Relaxed structures from a DFT study of one He atom in amorphous InGaZnO4

They can include metastable forms, forms that only their symmetry keeps from distorting, and reference structures, such as a clean host or a free molecule. Many lattices were held, and may come from another functional. Learned potentials proposed many of the starting structures, and made any amorphous part.

A cell of the film with one added He (15 Ga, 1 He, 15 In, 60 O and 15 Zn atoms), relaxed in r2SCAN+rVV10:
106
Lattice="10.9036 -0.0112 -0.0265 -0.0124 10.6995 -0.1014 -0.0265 -0.0996 10.9544" pbc="T T T"
O 8.005 5.578 0.004
O 5.199 10.691 0.006
O 2.13 10.608 0.102
O 0.441 2.549 0.234
Ga 3.713 9.659 0.214
O 2.979 5.394 0.259
Zn 4.9 1.813 0.612
Ga 10.555 6.579 0.646
O 1.255 7.645 0.564
Zn 2.073 3.708 0.686
In 9.818 1.233 0.8
O 5.544 6.682 0.812
O 7.582 8.637 1.206
In 6.342 4.686 1.255
O 10.708 10.032 1.331
O 8.017 0.577 1.444
O 10.239 4.833 1.569
O 4.076 8.826 1.841
In 3.716 6.63 1.921
In 1.651 0.935 2.076
O 5.838 2.694 2.099
O 9.947 7.475 2.247
He 8.445 3.175 2.309
Zn 6.084 8.313 2.339
Zn 9.012 9.434 2.264
O 3.814 1.011 2.424
O 2.056 3.065 2.487
In 0.96 8.361 2.625
Zn 6.837 1.23 2.809
O 4.497 4.9 2.82
O 10.581 1.645 2.945
O 7.186 5.439 2.963
Zn 0.301 3.563 3.09
O 2.068 6.675 3.085
O 2.007 10.008 3.224
In 4.024 2.924 3.35
In 9.142 5.823 3.321
Ga 4.117 10.141 3.261
O 6.091 10.209 3.422
O 5.211 7.362 3.795
Ga 5.73 5.49 4.133
O 9.228 9.872 4.227
O 10.848 5.002 4.306
O 7.973 1.648 4.455
Ga 9.842 1.025 4.71
Zn 1.559 6.136 4.827
O 5.549 3.632 4.921
O 8.633 7.105 4.891
O 0.698 8.033 4.956
O 3.916 9.623 5.031
O 2.947 2.056 5.059
Zn 2.004 9.545 5.148
O 8.309 4.372 5.215
Ga 9.826 8.386 5.33
In 7.193 10.503 5.31
O 10.726 2.544 5.506
Ga 5.036 8.164 5.517
Ga 7.138 2.879 5.69
O 0.707 0.139 5.83
Ga 10.02 4.209 5.816
O 5.817 6.143 5.909
O 2.551 4.922 5.998
Ga 1.461 1.805 6.097
Zn 4.311 2.672 6.185
Zn 7.749 6.01 6.227
O 5.947 1.297 6.273
O 6.555 8.859 6.363
O 9.023 0.554 6.654
O 3.716 7.721 6.82
In 4.177 5.723 7.108
O 9.62 8.505 7.191
O 10.765 5.047 7.257
Zn 10.514 10.259 7.344
O 7.714 3.188 7.468
Ga 1.539 4.365 7.518
O 1.603 2.535 7.8
Zn 7.713 8.197 7.78
O 4.631 2.858 8.014
Ga 5.283 1.06 8.052
O 8.264 6.219 8.065
In 2.712 8.981 8.128
O 3.721 0.13 8.32
Zn 10.222 6.731 8.351
In 8.584 1.536 8.471
O 1.06 10.35 8.604
O 2.683 5.256 8.659
O 5.431 5.602 8.801
O 1.114 7.634 8.788
O 6.798 0.607 8.94
In 7.364 4.506 9.095
Zn 2.296 1.185 9.336
O 6.893 8.285 9.556
In 4.169 4.046 9.692
O 9.356 0.024 9.923
Zn 5.248 7.187 9.914
O 3.534 8.097 9.945
O 8.856 3.019 9.972
Ga 1.982 6.484 10.035
O 0.238 5.369 10.133
O 9.665 7.64 10.314
In 0.265 9.279 10.301
O 5.999 3.455 10.497
O 3.237 2.401 10.615
In 7.18 10.194 10.573
Ga 10.202 3.912 10.784
Ga 7.894 7.292 10.816

A cell of the film with one added He (15 Ga, 1 He, 15 In, 60 O and 15 Zn atoms), relaxed in r2SCAN+rVV10:
106
Lattice="10.9036 -0.0112 -0.0265 -0.0124 10.6995 -0.1014 -0.0265 -0.0996 10.9544" pbc="T T T"
Ga 8.074 7.423 -0.045
O 2.195 10.525 -0.042
O 5.24 0.045 0.09
Ga 9.575 4.336 0.144
Ga 3.783 9.645 0.135
O 3.138 5.54 0.216
Ga 10.856 6.713 0.426
O 1.483 7.741 0.515
O 0.704 2.155 0.633
In 9.671 1.579 0.738
Zn 4.677 1.764 0.692
Zn 1.856 3.857 0.737
O 5.744 6.716 0.801
In 6.301 4.643 1.287
O 7.747 8.689 1.261
O 10.735 9.824 1.371
O 8.026 0.659 1.475
O 4.225 8.872 1.758
O 9.469 3.806 1.9
In 3.831 6.732 1.911
In 1.473 0.711 1.968
O 5.72 2.692 2.067
O 10.092 6.956 2.058
Zn 9.015 9.797 2.287
O 3.593 1.106 2.375
Zn 6.199 8.431 2.368
O 1.983 3.721 2.726
In 0.876 8.229 2.671
Zn 6.879 1.404 2.841
O 4.502 4.951 2.815
O 7.154 5.392 2.961
Zn 0.122 3.237 3.114
O 2.095 9.875 3.1
O 10.609 1.348 3.155
O 2.265 6.79 3.206
Ga 4.059 10.198 3.195
In 3.912 2.973 3.342
In 9.13 5.569 3.319
O 6.022 10.35 3.362
O 5.291 7.424 3.759
Ga 5.726 5.518 4.129
Zn 1.89 5.239 4.189
O 10.853 4.851 4.317
O 9.009 9.91 4.25
O 7.958 1.712 4.495
O 8.577 7.06 4.728
O 0.492 8.254 4.747
Ga 9.815 0.988 4.859
O 5.526 3.664 4.918
Zn 1.964 9.523 5.037
O 3.899 9.667 4.99
O 2.941 2.014 5.061
Ga 9.673 8.396 5.212
O 8.31 4.398 5.273
In 7.08 10.557 5.278
Ga 5.004 8.203 5.473
O 10.682 2.521 5.686
Ga 7.102 2.917 5.712
O 0.717 0.134 5.831
Ga 10.023 4.216 5.894
O 5.774 6.182 5.891
O 2.669 4.683 5.986
Ga 1.468 1.787 6.131
Zn 7.72 6.094 6.149
Zn 4.218 2.818 6.206
O 5.922 1.359 6.289
O 6.536 8.876 6.337
He 1.381 6.834 6.38
O 8.999 0.503 6.672
O 3.71 7.785 6.804
In 4.127 5.783 7.08
O 9.586 8.465 7.105
Zn 10.521 10.189 7.271
O 10.772 5.036 7.365
O 7.766 3.176 7.49
Ga 1.555 4.335 7.527
O 1.656 2.519 7.84
Zn 7.674 8.233 7.772
O 4.683 2.945 8.03
O 8.238 6.244 7.996
Ga 5.291 1.139 8.064
In 2.719 9.102 8.053
Zn 10.252 6.843 8.172
O 3.726 0.223 8.373
In 8.614 1.51 8.47
O 1.032 10.383 8.543
O 2.667 5.302 8.638
O 5.401 5.667 8.755
O 1.169 7.656 8.799
O 6.811 0.597 8.915
In 7.264 4.57 8.951
Zn 2.272 1.24 9.423
O 7.035 8.292 9.618
In 4.167 4.093 9.728
O 3.689 8.125 9.812
Zn 5.403 7.199 9.925
O 9.353 0.026 9.99
Ga 2.325 6.706 9.976
O 8.983 2.854 10.065
O 9.78 7.592 10.176
In 0.262 9.392 10.277
O 6.082 3.573 10.441
In 7.21 10.239 10.587
O 3.165 2.546 10.687
O 0.315 4.95 10.782
O 8.12 5.458 10.878

A cell of the film with one added He (15 Ga, 1 He, 15 In, 60 O and 15 Zn atoms), relaxed in r2SCAN+rVV10:
106
Lattice="10.9036 -0.0112 -0.0265 -0.0124 10.6995 -0.1014 -0.0265 -0.0996 10.9544" pbc="T T T"
O 8.107 5.543 -0.058
Ga 8.136 7.407 -0.089
O 2.198 10.513 0.011
O 5.247 0.012 0.109
Ga 9.509 4.269 0.185
O 3.046 5.506 0.198
Ga 3.778 9.634 0.169
O 0.662 2.032 0.294
O 1.448 7.776 0.445
Ga 10.874 6.667 0.471
Zn 1.774 3.78 0.579
Zn 4.768 1.784 0.664
In 9.703 1.465 0.834
O 5.632 6.688 0.84
In 6.294 4.655 1.306
O 7.706 8.602 1.254
O 10.673 9.879 1.366
O 8.012 0.579 1.511
O 4.168 8.828 1.791
In 1.601 0.949 1.948
In 3.734 6.665 1.912
O 9.534 3.9 1.978
O 5.775 2.708 2.083
O 10.07 7.054 2.063
Zn 6.151 8.27 2.341
Zn 8.951 9.683 2.302
O 3.756 1.056 2.373
O 1.965 3.179 2.437
In 0.872 8.39 2.585
Zn 6.846 1.341 2.849
O 4.456 4.927 2.835
O 7.12 5.494 2.968
O 2.027 6.716 2.985
O 10.606 1.442 3.071
O 2.046 10.005 3.116
Zn 0.206 3.368 3.205
Ga 4.114 10.171 3.189
In 3.895 2.976 3.315
In 9.12 5.611 3.301
O 6.091 10.254 3.393
O 5.178 7.383 3.786
Ga 5.688 5.492 4.152
O 10.869 4.945 4.347
O 9.165 9.866 4.26
O 7.978 1.67 4.489
Zn 1.55 6.114 4.704
Ga 9.847 1.004 4.785
O 8.655 7.061 4.771
O 5.561 3.65 4.925
O 0.668 8.062 4.856
Zn 1.996 9.571 5.038
O 3.917 9.693 4.982
O 2.963 2.102 5.05
O 8.312 4.38 5.251
Ga 9.799 8.358 5.253
In 7.154 10.531 5.303
Ga 5.013 8.223 5.475
O 10.712 2.542 5.612
Ga 7.141 2.895 5.72
O 0.728 0.145 5.824
Ga 10.019 4.222 5.881
O 2.575 5.001 5.946
O 5.809 6.177 5.906
Ga 1.49 1.811 6.097
Zn 4.311 2.729 6.199
Zn 7.743 6.076 6.154
O 5.957 1.337 6.301
O 6.553 8.863 6.342
O 9.01 0.541 6.679
O 3.694 7.808 6.775
In 4.159 5.819 7.095
O 9.616 8.482 7.121
O 10.794 5.085 7.311
Zn 10.505 10.24 7.295
O 7.836 3.174 7.505
Ga 1.589 4.408 7.454
O 1.804 2.598 7.737
Zn 7.69 8.203 7.769
O 4.772 2.973 8.013
O 8.251 6.223 8.006
Ga 5.276 1.127 8.081
In 2.718 9.115 8.058
Zn 10.276 6.849 8.178
O 3.69 0.249 8.354
In 8.567 1.48 8.535
O 2.69 5.299 8.634
O 1.018 10.398 8.567
O 1.208 7.64 8.715
He 10.662 2.932 8.763
O 5.405 5.682 8.779
O 6.775 0.548 8.924
In 7.231 4.546 8.961
Zn 2.194 1.228 9.482
O 7.045 8.259 9.614
In 4.138 4.084 9.712
O 3.693 8.131 9.815
Ga 2.324 6.719 9.945
O 9.311 -0.038 9.981
Zn 5.406 7.201 9.965
O 8.785 2.763 10.238
O 9.828 7.552 10.164
In 0.255 9.409 10.302
O 6.027 3.578 10.464
In 7.206 10.198 10.603
O 3.204 2.495 10.655
O 0.234 4.911 10.765

A cell of the film with one added He (15 Ga, 1 He, 15 In, 60 O and 15 Zn atoms), relaxed in r2SCAN+rVV10:
106
Lattice="10.9036 -0.0112 -0.0265 -0.0124 10.6995 -0.1014 -0.0265 -0.0996 10.9544" pbc="T T T"
O 8.139 5.572 -0.064
Ga 8.168 7.434 -0.063
O 2.207 10.516 0.018
O 5.234 10.684 0.002
Ga 9.561 4.33 0.133
O 3.083 5.508 0.216
Ga 3.771 9.61 0.176
O 0.682 2.016 0.286
Ga 0.006 6.705 0.489
O 1.486 7.788 0.458
Zn 1.792 3.773 0.584
Zn 4.732 1.74 0.681
In 9.688 1.57 0.825
O 5.66 6.692 0.855
In 6.301 4.645 1.291
O 7.724 8.638 1.264
O 10.701 9.86 1.397
O 8.021 0.629 1.494
O 4.169 8.82 1.801
O 9.55 3.854 1.909
In 3.746 6.667 1.927
In 1.581 0.925 1.961
O 5.755 2.702 2.057
O 10.079 7.024 2.05
Zn 6.164 8.29 2.343
Zn 8.966 9.741 2.294
O 3.743 1.049 2.396
O 1.958 3.168 2.44
In 0.88 8.369 2.61
Zn 6.828 1.345 2.837
O 4.453 4.918 2.833
O 7.128 5.445 2.965
O 2.042 6.701 3.015
O 10.594 1.438 3.069
O 2.053 9.992 3.137
Zn 0.212 3.352 3.229
Ga 4.106 10.158 3.201
In 3.88 2.971 3.319
In 9.125 5.584 3.282
O 6.085 10.26 3.382
O 5.202 7.371 3.778
Ga 5.69 5.476 4.141
O 10.856 4.931 4.349
O 9.161 9.868 4.256
O 7.961 1.661 4.482
Zn 1.545 6.093 4.728
O 8.659 7.048 4.741
Ga 9.834 0.996 4.786
O 5.546 3.624 4.901
O 0.665 8.055 4.865
O 3.929 9.671 4.993
O 2.914 2.11 5.079
Zn 2.001 9.572 5.06
O 8.301 4.379 5.229
Ga 9.787 8.352 5.238
In 7.135 10.527 5.298
Ga 5.021 8.19 5.477
O 10.69 2.538 5.596
Ga 7.129 2.892 5.704
O 0.723 0.137 5.838
Ga 9.996 4.216 5.893
O 5.782 6.144 5.903
O 2.525 4.972 5.997
Ga 1.453 1.812 6.144
Zn 7.728 6.086 6.124
Zn 4.304 2.712 6.181
O 5.936 1.327 6.311
O 6.611 8.803 6.28
O 9 0.527 6.671
O 3.698 7.798 6.787
In 4.133 5.797 7.109
O 9.622 8.472 7.109
O 10.751 5.064 7.34
Zn 10.499 10.226 7.295
O 7.812 3.18 7.472
Ga 1.542 4.389 7.525
O 1.615 2.571 7.826
Zn 7.712 8.189 7.769
O 4.714 2.99 7.999
O 8.258 6.227 7.977
Ga 5.252 1.16 8.1
In 2.706 9.115 8.069
Zn 10.296 6.857 8.171
O 3.643 0.29 8.333
He 5.358 9.231 8.311
In 8.595 1.505 8.502
O 0.999 10.37 8.579
O 2.692 5.265 8.664
O 1.231 7.605 8.707
O 5.414 5.688 8.777
O 6.773 0.632 8.949
In 7.268 4.567 8.941
Zn 2.148 1.251 9.492
O 7.081 8.262 9.623
In 4.175 4.087 9.736
O 3.706 8.117 9.819
O 9.309 0.001 9.994
Ga 2.343 6.706 9.954
Zn 5.434 7.194 9.98
O 8.91 2.848 10.106
O 9.854 7.579 10.165
In 0.247 9.443 10.332
O 6.087 3.583 10.437
In 7.219 10.224 10.592
O 3.221 2.499 10.661
O 0.299 4.945 10.75

A cell of the film with one added He (15 Ga, 1 He, 15 In, 60 O and 15 Zn atoms), relaxed in r2SCAN+rVV10:
106
Lattice="10.9036 -0.0112 -0.0265 -0.0124 10.6995 -0.1014 -0.0265 -0.0996 10.9544" pbc="T T T"
O 8.144 5.569 -0.059
Ga 8.131 7.438 -0.052
O 2.213 10.541 -0.002
O 5.264 0.044 0.102
Ga 9.571 4.32 0.162
O 3.1 5.539 0.216
Ga 3.795 9.667 0.169
O 0.698 2.07 0.323
Ga 10.889 6.71 0.466
O 1.484 7.788 0.505
Zn 1.81 3.818 0.62
Zn 4.766 1.8 0.675
In 9.717 1.51 0.78
O 5.69 6.707 0.833
In 6.331 4.671 1.289
O 7.722 8.667 1.264
O 10.692 9.899 1.351
O 8.017 0.655 1.476
O 4.205 8.862 1.786
O 9.53 3.901 1.946
In 3.789 6.718 1.912
In 1.594 0.958 1.955
O 5.764 2.751 2.08
O 10.072 7.044 2.055
Zn 8.975 9.771 2.286
O 3.746 1.097 2.377
Zn 6.182 8.371 2.374
O 1.953 3.256 2.496
In 0.863 8.391 2.613
Zn 6.857 1.39 2.838
O 4.426 4.967 2.879
O 7.131 5.468 2.973
O 2.107 6.764 3.044
O 10.592 1.427 3.07
O 2.079 10.018 3.085
Zn 0.153 3.337 3.211
Ga 4.093 10.198 3.199
In 3.901 2.993 3.331
In 9.128 5.629 3.308
O 6.065 10.317 3.389
O 5.227 7.423 3.786
Ga 5.7 5.523 4.147
O 9.069 9.926 4.247
O 10.878 4.947 4.352
O 7.968 1.72 4.484
Zn 1.777 5.703 4.5
O 8.607 7.098 4.741
O 0.561 8.242 4.73
Ga 9.833 1.022 4.798
O 5.553 3.676 4.923
Zn 1.963 9.612 5.016
O 3.894 9.687 4.991
O 2.939 2.086 5.075
O 8.324 4.427 5.247
Ga 9.734 8.414 5.213
In 7.123 10.573 5.298
Ga 5.008 8.232 5.492
O 10.703 2.579 5.593
Ga 7.136 2.935 5.707
O 0.702 0.188 5.817
Ga 10.017 4.252 5.909
O 5.792 6.197 5.908
O 2.616 4.836 6.005
Ga 1.463 1.839 6.134
Zn 7.734 6.118 6.146
Zn 4.289 2.767 6.192
O 5.943 1.376 6.305
O 6.547 8.895 6.348
He 1.336 6.982 6.525
O 9.013 0.552 6.665
O 3.72 7.807 6.822
In 4.164 5.804 7.113
O 9.616 8.49 7.101
Zn 10.517 10.236 7.281
O 10.77 5.077 7.372
O 7.826 3.206 7.479
Ga 1.555 4.386 7.551
O 1.63 2.57 7.835
Zn 7.694 8.24 7.77
O 4.714 3.002 8.014
O 8.25 6.257 7.997
Ga 5.285 1.172 8.089
In 2.745 9.146 8.076
Zn 10.259 6.876 8.206
O 3.705 0.285 8.373
In 8.62 1.524 8.492
O 1.033 10.41 8.549
O 2.687 5.329 8.652
O 5.426 5.691 8.787
O 1.196 7.694 8.805
O 6.806 0.628 8.923
In 7.278 4.573 8.959
Zn 2.182 1.27 9.492
O 7.063 8.292 9.621
In 4.177 4.116 9.739
O 3.714 8.151 9.83
O 9.334 0.003 9.967
Ga 2.343 6.745 9.98
Zn 5.428 7.225 9.958
O 8.927 2.846 10.117
O 9.823 7.585 10.179
In 0.283 9.423 10.293
O 6.084 3.581 10.449
In 7.224 10.243 10.578
O 3.219 2.538 10.674
O 0.3 4.958 10.77

A cell of the film with one added He (15 Ga, 1 He, 15 In, 60 O and 15 Zn atoms), relaxed in r2SCAN+rVV10:
106
Lattice="10.9036 -0.0112 -0.0265 -0.0124 10.6995 -0.1014 -0.0265 -0.0996 10.9544" pbc="T T T"
O 8.131 5.546 -0.071
Ga 8.127 7.41 -0.081
O 2.198 10.481 0.031
Ga 9.552 4.302 0.136
Ga 3.806 9.632 0.129
O 5.295 10.679 0.126
O 3.076 5.484 0.227
O 0.684 2 0.267
Ga 10.866 6.679 0.451
O 1.453 7.757 0.458
Zn 1.782 3.772 0.585
Zn 4.74 1.743 0.69
In 9.699 1.534 0.822
O 5.667 6.669 0.836
In 6.293 4.628 1.29
O 7.719 8.621 1.251
O 10.682 9.848 1.375
O 8.028 0.614 1.5
O 4.157 8.805 1.768
O 9.541 3.85 1.915
In 3.747 6.664 1.921
In 1.575 0.919 1.953
O 5.746 2.699 2.079
O 10.063 7.013 2.051
Zn 6.149 8.3 2.32
Zn 8.96 9.717 2.29
O 3.725 1.047 2.405
O 1.93 3.164 2.432
In 0.868 8.354 2.58
Zn 6.809 1.315 2.827
O 4.443 4.915 2.836
O 7.121 5.414 2.967
O 2.051 6.711 3.025
O 10.58 1.426 3.061
O 2.029 9.98 3.111
Zn 0.189 3.348 3.228
Ga 4.086 10.132 3.167
In 3.858 2.977 3.308
In 9.107 5.585 3.285
O 6.067 10.245 3.383
O 5.218 7.359 3.758
Ga 5.683 5.47 4.14
O 9.128 9.855 4.251
O 10.837 4.937 4.351
O 7.932 1.647 4.489
Zn 1.528 6.093 4.723
O 8.615 7.046 4.746
Ga 9.813 0.979 4.775
O 5.542 3.628 4.923
O 0.624 8.04 4.851
O 3.887 9.596 4.935
Zn 1.954 9.529 5.021
O 2.886 2.229 5.066
O 8.276 4.38 5.247
Ga 9.753 8.343 5.237
In 7.107 10.52 5.302
Ga 5.008 8.168 5.464
O 10.639 2.55 5.571
Ga 7.117 2.88 5.708
O 0.712 0.158 5.788
Ga 9.975 4.233 5.895
O 5.748 6.158 5.9
O 2.491 4.997 6.015
Ga 1.406 1.856 6.081
Zn 7.692 6.081 6.136
Zn 4.304 2.741 6.197
O 5.885 1.294 6.328
O 6.543 8.833 6.331
He 3.201 0.47 6.533
O 9.006 0.511 6.664
O 3.692 7.801 6.796
In 4.103 5.803 7.116
O 9.607 8.47 7.11
Zn 10.526 10.216 7.267
O 10.729 5.046 7.361
O 7.781 3.145 7.48
Ga 1.523 4.37 7.535
O 1.614 2.543 7.793
Zn 7.684 8.202 7.77
O 4.659 2.896 8.037
O 8.231 6.222 7.982
Ga 5.271 1.097 8.145
In 2.735 9.073 8.118
Zn 10.269 6.849 8.174
In 8.618 1.483 8.497
O 1.039 10.359 8.545
O 3.796 0.126 8.678
O 2.675 5.242 8.678
O 1.213 7.592 8.729
O 5.4 5.641 8.764
O 6.816 0.58 8.948
In 7.265 4.54 8.948
Zn 2.157 1.212 9.54
O 7.041 8.257 9.612
In 4.165 4.058 9.736
O 3.701 8.073 9.842
O 9.338 -0.022 9.986
Ga 2.32 6.675 9.974
Zn 5.421 7.162 9.957
O 8.904 2.823 10.105
O 9.819 7.564 10.155
In 0.252 9.417 10.308
O 6.078 3.553 10.441
In 7.241 10.203 10.597
O 3.214 2.485 10.687
O 0.282 4.932 10.743

A cell of the film (15 Ga, 15 In, 60 O and 15 Zn atoms), relaxed in r2SCAN+rVV10:
105
Lattice="10.9036 -0.0112 -0.0265 -0.0124 10.6995 -0.1014 -0.0265 -0.0996 10.9544" pbc="T T T"
O 8.021 5.577 -0.002
O 5.202 -0.004 0.09
O 2.126 10.604 0.092
O 0.455 2.526 0.246
Ga 3.709 9.656 0.204
O 2.999 5.402 0.268
Zn 4.886 1.804 0.629
Ga 10.545 6.564 0.647
O 1.244 7.643 0.563
Zn 2.082 3.721 0.697
In 9.801 1.24 0.798
O 5.569 6.674 0.814
In 6.369 4.674 1.249
O 7.591 8.646 1.197
O 10.701 10.036 1.327
O 8.004 0.589 1.439
O 10.202 4.795 1.59
O 4.09 8.834 1.834
In 3.741 6.637 1.93
In 1.637 0.944 2.059
O 5.831 2.707 2.098
O 9.947 7.458 2.244
Zn 6.097 8.346 2.341
Zn 9.016 9.439 2.262
O 3.804 1.026 2.412
O 2.04 3.073 2.496
In 0.959 8.359 2.617
Zn 6.874 1.287 2.818
O 4.488 4.903 2.84
O 10.56 1.645 2.945
O 7.194 5.386 2.976
Zn 0.273 3.557 3.096
O 2.087 6.691 3.09
O 2.005 10.016 3.205
Ga 4.121 10.158 3.247
In 9.139 5.81 3.329
In 4.011 2.932 3.355
O 6.095 10.241 3.408
O 5.239 7.365 3.78
Ga 5.734 5.483 4.134
O 9.22 9.879 4.222
O 10.85 5.009 4.318
O 7.981 1.67 4.461
Ga 9.843 1.032 4.714
Zn 1.565 6.137 4.822
O 5.553 3.633 4.932
O 8.616 7.116 4.875
O 0.69 8.039 4.945
O 3.918 9.62 5.01
O 2.956 2.054 5.064
Zn 2.004 9.548 5.128
O 8.313 4.385 5.243
Ga 9.818 8.389 5.317
In 7.188 10.509 5.299
O 10.733 2.551 5.506
Ga 5.035 8.162 5.504
Ga 7.142 2.888 5.703
O 0.711 0.144 5.82
Ga 10.027 4.214 5.83
O 5.805 6.153 5.905
O 2.543 4.923 6.007
Ga 1.466 1.808 6.098
Zn 4.319 2.674 6.191
Zn 7.74 6.031 6.225
O 5.95 1.297 6.275
O 6.551 8.864 6.354
O 9.028 0.556 6.646
O 3.702 7.725 6.802
In 4.168 5.731 7.112
O 9.614 8.506 7.181
O 10.761 5.039 7.285
Zn 10.519 10.256 7.328
O 7.716 3.178 7.481
Ga 1.538 4.361 7.532
O 1.603 2.529 7.805
Zn 7.704 8.211 7.778
O 4.628 2.841 8.023
Ga 5.28 1.045 8.051
O 8.259 6.227 8.061
In 2.703 8.973 8.125
O 3.716 0.12 8.318
Zn 10.216 6.747 8.339
In 8.585 1.522 8.472
O 1.054 10.34 8.599
O 2.685 5.25 8.67
O 5.432 5.599 8.795
O 1.112 7.619 8.789
O 6.801 0.58 8.923
In 7.375 4.507 9.092
Zn 2.297 1.18 9.342
O 6.885 8.282 9.555
In 4.179 4.04 9.694
O 9.35 0.014 9.926
Zn 5.246 7.174 9.921
O 3.532 8.088 9.943
O 8.865 2.999 9.981
Ga 1.986 6.481 10.046
O 0.261 5.341 10.177
O 9.665 7.626 10.304
In 0.256 9.274 10.298
O 6.014 3.454 10.488
O 3.236 2.406 10.622
In 7.171 10.195 10.573
Ga 10.208 3.887 10.801
Ga 7.891 7.292 10.809

A cell of the film with one added He (15 Ga, 1 He, 15 In, 60 O and 15 Zn atoms), relaxed in r2SCAN+rVV10:
106
Lattice="10.6011 -0.0591 0.396 -0.0658 11.1756 0.1411 0.3938 0.1382 10.859" pbc="T T T"
O 0.203 2.704 0.535
Zn 2.38 8.957 0.518
Ga 9.219 3.658 0.764
In 9.808 7.116 0.889
Zn 5.81 2.941 1
O 5.956 4.915 0.957
Ga 0.607 0.94 1.091
O 3.473 7.296 1.195
O 9.336 9.182 1.208
Zn 2.286 5.759 1.356
Zn 2.993 2.474 1.539
O 4.405 0.049 1.849
Ga 6.817 8.019 1.924
O 7.127 1.831 1.954
O 0.508 6.418 2.038
O 8.102 6.735 2.025
O 9.685 0.419 2.345
O 2.215 4.137 2.45
O 1.844 1.094 2.511
O 4.571 2.834 2.543
O 2.158 9.145 2.533
O 8.848 3.96 2.554
O 6.982 9.684 2.657
In 6.951 5.178 2.845
Zn 5.575 1.213 2.93
Ga 8.876 9.944 2.854
In 0.233 4.492 3.005
O 5.574 7.14 3.035
Ga 3.782 7.863 2.956
Ga 2.974 10.737 3.117
In 8.599 1.823 3.419
In 0.802 7.81 3.635
Zn 3.665 4.069 3.831
O 2.828 6.646 3.984
O 9.591 8.723 4.049
O 4.285 9.357 4.072
Ga 6.156 10.013 4.341
O 10.51 2.571 4.363
Ga 1.411 1.614 4.495
O 5.327 4.83 4.468
O 7.989 11.011 4.635
O 2.597 0.104 4.746
O 0.359 5.78 4.742
O 5.617 0.547 4.785
O 7.715 5.61 4.791
He 10.647 10.822 4.874
O 2.761 2.801 5.144
O 7.868 2.631 5.178
In 5.611 6.935 5.168
O 6.667 8.691 5.515
Zn 8.564 9.233 5.649
O 1.397 8.389 5.656
Ga 9.243 5.79 5.755
Zn 3.068 9.409 5.762
In 4.067 1.195 6.017
In 6.6 4.025 5.993
In 2.223 6.414 6.026
Zn 7.29 0.942 6.073
O 0.563 1.587 6.314
Zn 9.552 2.652 6.347
O 4.068 7.559 6.574
O 9.005 7.334 6.732
O 5.664 2.393 6.976
Zn 1.982 3.184 6.987
O 9.093 4.418 7.012
O 3.236 4.868 7.038
O 6.199 5.914 7.025
O 9.49 10.011 7.096
O 3.872 10.444 7.251
O 8.478 1.33 7.602
Ga 10.202 0.305 7.825
O 0.941 6.611 7.833
Ga 7.531 7.007 7.795
In 10.655 8.447 7.777
O 3.134 1.778 7.861
Ga 4.533 5.758 7.998
O 6.786 8.58 8.332
In 4.75 8.899 8.307
O 1.014 10.221 8.308
O 0.872 3.589 8.499
In 10.028 5.053 8.815
In 4.722 2.664 8.939
In 2.638 11.246 9.091
O 5.369 4.586 9.196
O 8.213 6.095 9.2
O 4.196 7.095 9.254
Zn 2.127 6.771 9.437
O 9.955 0.449 9.723
In 8.055 1.345 9.713
O 9.476 8.552 9.653
Ga 7.706 9.011 9.912
Zn 7.129 4.782 10.002
Ga 1.786 3.607 10.1
O 4.065 10.023 10.069
O 8.512 3.363 10.22
O 6.018 1.852 10.323
O 7.139 10.681 10.296
O 2.616 5.195 10.411
O 1.318 8.252 10.389
O 3.144 2.358 10.472
Ga 10.633 9.937 10.496
O 10.359 5.328 10.892
O 1.543 10.96 10.944
Zn 5.257 6.606 10.958
O 6.586 8.072 11.071
Zn 5.465 11.058 11.127
